Relaxed structures from a DFT study of rock-salt MgO with 2 Be for Mg in 16 formula units; one quasi-random cell, (001) film at -1% biaxial strain

They can include metastable forms, forms that only their symmetry keeps from distorting, and reference structures, such as a clean host or a free molecule. Many lattices were held, and may come from another functional. Learned potentials proposed many of the starting structures, and made any amorphous part.

A crystal, started in the rock salt structure (2 Be, 14 Mg and 16 O atoms), loosely relaxed in PBEsol while clamped as a (001) film:
32
Lattice="4.1897 4.1195 4.1948 4.1195 4.161 -4.2313 -4.1946 4.1659 -4.2361" pbc="T T T"
Mg -0.127 6.295 -6.401
Be 2.321 7.995 -6.05
O 2.029 8.28 -4.456
O -2.099 4.297 -4.301
O 4.064 6.236 -4.28
O -0.212 6.197 -4.239
Mg 2.019 6.207 -4.249
Be -1.824 5.82 -3.846
O -2.083 6.228 -2.304
O 4.068 4.152 -2.165
Mg 4.155 6.184 -2.225
O 2.014 6.262 -2.198
O 4.132 8.321 -2.204
Mg 2.053 8.357 -2.195
O -2.103 2.246 -2.129
O -0.172 4.129 -2.136
Mg 2.04 4.118 -2.121
Mg -0.023 6.248 -2.136
Mg 4.084 4.15 -0.112
O 2.057 4.271 -0.058
O 4.143 6.232 -0.11
Mg 6.222 6.212 -0.144
O -0.009 6.251 -0.094
Mg 2.069 6.297 -0.066
Mg 4.151 8.249 -0.107
O 6.187 8.303 -0.125
Mg 0.017 0.049 0.004
Mg 0.067 4.112 -0.026
O 6.226 6.206 1.885
O 4.166 4.147 2.019
Mg 2.093 4.152 1.984
Mg 4.236 6.175 2.074

A crystal, started in the rock salt structure (2 Be, 14 Mg and 16 O atoms), relaxed in PBEsol while clamped as a (001) film:
32
Lattice="4.1568 4.1217 4.1939 4.1524 4.1588 -4.2304 -4.1617 4.1637 -4.2353" pbc="T T T"
O 2.027 6.405 -6.356
O 0.131 8.29 -6.367
Be 1.756 8.001 -6.055
O 2.022 8.277 -4.455
Mg 2.083 10.375 -4.379
O -2.049 4.292 -4.293
O -0.166 6.2 -4.237
Mg 2.088 6.209 -4.249
Be -1.769 5.81 -3.835
O 2.092 10.371 -2.351
O -2.048 6.221 -2.3
O 0.069 4.16 -2.167
Mg 4.196 6.234 -2.224
O 2.096 6.266 -2.196
O 4.168 8.31 -2.212
Mg 2.086 8.357 -2.19
Mg 4.078 10.338 -2.208
Mg 0.063 2.133 -2.116
Mg 2.1 4.118 -2.116
Mg 0.029 6.2 -2.134
Mg 0.043 0.053 -0.051
Mg 0.066 4.114 -0.109
O 2.095 4.276 -0.054
O 4.163 6.234 -0.106
O 0.01 6.254 -0.092
Mg 2.091 6.3 -0.061
O 6.25 8.304 -0.127
O -0.034 2.075 -0.045
Mg 4.081 4.154 -0.02
Mg 4.189 8.251 -0.046
Mg 2.087 4.152 1.987
O 4.169 4.161 2.035

A crystal, started in the rock salt structure (2 Be, 14 Mg and 16 O atoms), relaxed in r2SCAN+rVV10 while clamped as a (001) film:
32
Lattice="4.1372 4.1001 4.1703 4.1333 4.1388 -4.2088 -4.1415 4.1431 -4.2131" pbc="T T T"
O 2.015 6.37 -6.322
O 0.127 8.249 -6.334
Be 1.733 7.945 -6.01
O 2.011 8.235 -4.429
Mg 2.075 10.325 -4.36
O -2.037 4.271 -4.275
O 4.092 6.205 -4.256
O -0.156 6.169 -4.215
Mg 2.076 6.176 -4.224
Be -1.748 5.77 -3.805
O -2.036 6.198 -2.288
O 2.082 10.319 -2.342
O 0.075 4.141 -2.159
O 2.087 6.236 -2.184
Mg 4.176 6.205 -2.216
Mg 2.076 8.316 -2.183
O 4.149 8.268 -2.203
Mg 4.056 10.284 -2.202
Mg 0.064 2.124 -2.106
Mg 2.091 4.098 -2.107
Mg 0.033 6.172 -2.122
Mg 0.043 0.055 -0.053
Mg 0.067 4.094 -0.111
O 2.085 4.258 -0.056
O 0.011 6.223 -0.093
O 4.144 6.203 -0.108
Mg 2.082 6.27 -0.065
Mg 4.173 8.208 -0.051
O 6.222 8.261 -0.129
Mg 4.058 4.136 -0.019
Mg 2.077 4.133 1.975
O 4.15 4.141 2.023

A crystal, started in the rock salt structure (2 Be, 14 Mg and 16 O atoms), relaxed in LDA while clamped as a (001) film:
32
Lattice="4.1018 4.0746 4.1446 4.0973 4.1082 -4.1775 -4.107 4.1133 -4.1827" pbc="T T T"
O 2.007 6.323 -6.277
O 0.133 8.193 -6.289
Be 1.76 7.921 -5.994
O 2.003 8.179 -4.392
Mg 2.055 10.252 -4.32
O -2.024 4.237 -4.237
O -0.16 6.13 -4.188
Mg 2.057 6.136 -4.198
Be -1.766 5.759 -3.806
O -2.023 6.144 -2.266
O 2.063 10.248 -2.309
O 2.066 6.187 -2.165
Mg 4.139 6.157 -2.191
O 4.112 8.21 -2.178
Mg 2.057 8.255 -2.163
Mg 4.03 10.22 -2.174
Mg 0.058 2.103 -2.092
O 0.051 4.109 -2.139
Mg 2.07 4.069 -2.091
Mg 0.023 6.128 -2.109
Mg 0.06 4.067 -0.102
O 2.066 4.215 -0.052
O 0.01 6.177 -0.086
Mg 2.063 6.223 -0.059
O 4.108 6.158 -0.1
O 6.166 8.205 -0.117
Mg 0.042 0.049 -0.047
O -0.023 2.049 -0.043
Mg 4.033 4.103 -0.023
Mg 4.127 8.157 -0.044
Mg 2.06 4.105 1.968
O 4.114 4.109 2.013
